Relaxed structures: CdS0.75Se0.0625Te0.1875/CdS0.8125Te0.1875 on CdS0.8125Te0.1875(001)

Each layer is strained to the substrate's lattice, and an alloy is one quasirandom cell.

Bulk CdS0.75Se0.0625Te0.1875, strained in its (001) plane (16 Cd, 12 S, 1 Se and 3 Te atoms), relaxed in r2SCAN+rVV10:
32
Lattice="8.4669 0 0 0 8.4669 0 0 0 12.0218" pbc="T T T"
Cd 0.145 0.07 0.615
Cd 4.075 0.151 0.744
Cd 0.005 4.149 0.768
Cd 4.23 4.089 0.888
S 2.064 0.064 2.286
Te 6.388 0.053 2.271
S 2.074 4.17 2.274
S 6.392 4.152 2.264
Cd 1.977 6.347 3.624
Cd 2.1 2.124 3.816
Cd 6.504 6.189 3.765
Cd 6.351 2.251 3.964
S 0.032 2.139 5.306
S 4.193 2.142 5.306
S 0.044 6.331 5.315
Te 4.201 6.333 5.306
Cd 8.466 0.022 6.72
Cd 0.013 4.217 6.757
Cd 4.239 0.152 6.89
Cd 4.226 4.089 6.932
S 2.067 0.076 8.239
S 6.402 0.077 8.245
S 2.066 4.161 8.247
S 6.402 4.163 8.254
Cd 2.033 6.346 9.524
Cd 6.437 6.358 9.565
Cd 2.104 2.131 9.771
Cd 6.367 2.116 9.806
S 0.021 2.153 11.216
S 4.214 2.16 11.217
Se 0.022 6.309 11.227
Te 4.215 6.316 11.228

A superlattice of the two layers (48 Cd, 38 S, 1 Se and 9 Te atoms), relaxed in r2SCAN:
96
Lattice="8.4669 0 0 0 8.4669 0 0 0 35.9399" pbc="T T T"
Cd 0.143 0.033 0.609
Cd 4.068 0.154 0.75
Cd 0.013 4.186 0.771
Cd 4.232 4.091 0.916
S 2.058 0.063 2.293
Te 6.388 0.051 2.268
S 2.073 4.175 2.293
S 6.401 4.155 2.276
Cd 1.984 6.353 3.639
Cd 2.092 2.122 3.827
Cd 6.502 6.194 3.777
Cd 6.352 2.242 3.967
S 0.027 2.14 5.321
S 4.193 2.141 5.313
S 0.044 6.334 5.327
Te 4.205 6.334 5.322
Cd 8.464 0.022 6.735
Cd 0.011 4.22 6.773
Cd 4.238 0.152 6.903
Cd 4.226 4.089 6.944
S 2.067 0.076 8.256
S 6.4 0.077 8.263
S 2.066 4.164 8.264
S 6.4 4.163 8.272
Cd 2.033 6.348 9.547
Cd 6.436 6.359 9.583
Cd 2.102 2.132 9.789
Cd 6.362 2.115 9.828
S 0.018 2.149 11.235
S 4.212 2.157 11.238
Te 4.215 6.315 11.248
Se 0.019 6.308 11.25
Cd 0.13 0.068 12.663
Cd 4.078 0.147 12.789
Cd 0 4.146 12.809
Cd 4.233 4.091 12.93
S 2.061 0.068 14.326
Te 6.382 0.055 14.331
S 6.39 4.144 14.311
S 2.074 4.166 14.31
Cd 1.978 6.346 15.653
Cd 6.502 6.181 15.814
Cd 2.106 2.125 15.86
Cd 6.329 2.25 16.026
S 0.032 2.15 17.343
Te 4.193 6.32 17.346
S 4.178 2.15 17.374
S 0.051 6.32 17.354
Cd 0.001 0.022 18.739
Cd 0.042 4.214 18.814
Cd 4.228 0.132 18.93
Cd 4.197 4.107 19.006
S 2.057 0.067 20.277
S 6.405 0.066 20.261
S 6.406 4.168 20.283
S 2.057 4.169 20.363
Cd 1.997 6.378 21.625
Cd 6.466 6.356 21.59
Cd 2.107 2.089 21.846
Cd 6.361 2.111 21.811
S 8.457 2.11 23.246
Te 4.242 6.356 23.249
S 8.455 6.354 23.178
S 4.242 2.111 23.266
Cd 0 4.252 24.617
Cd 8.464 8.446 24.627
Cd 4.235 0.135 24.882
Cd 4.234 4.099 24.871
S 2.03 0.018 26.173
S 6.436 0.018 26.171
S 2.031 4.215 26.17
S 6.437 4.216 26.169
Cd 1.954 2.117 27.622
Cd 6.513 2.116 27.613
Cd 1.975 6.35 27.589
Cd 6.495 6.352 27.58
Te 4.239 2.106 29.212
S 8.462 2.108 29.221
Te 4.24 6.36 29.204
S 8.463 6.36 29.207
Cd 8.442 4.226 30.628
Cd 8.464 0.01 30.665
Cd 4.266 4.24 30.986
Cd 4.243 8.459 31.02
S 2.019 4.205 32.175
S 2.017 0.025 32.257
S 6.457 0.029 32.279
S 6.461 4.208 32.263
Cd 1.939 6.311 33.575
Cd 2.098 2.157 33.686
Cd 6.543 6.35 33.652
Cd 6.38 2.121 33.763
S 4.208 2.168 35.144
S 0.037 2.157 35.173
Te 4.211 6.309 35.167
S 0.041 6.306 35.254
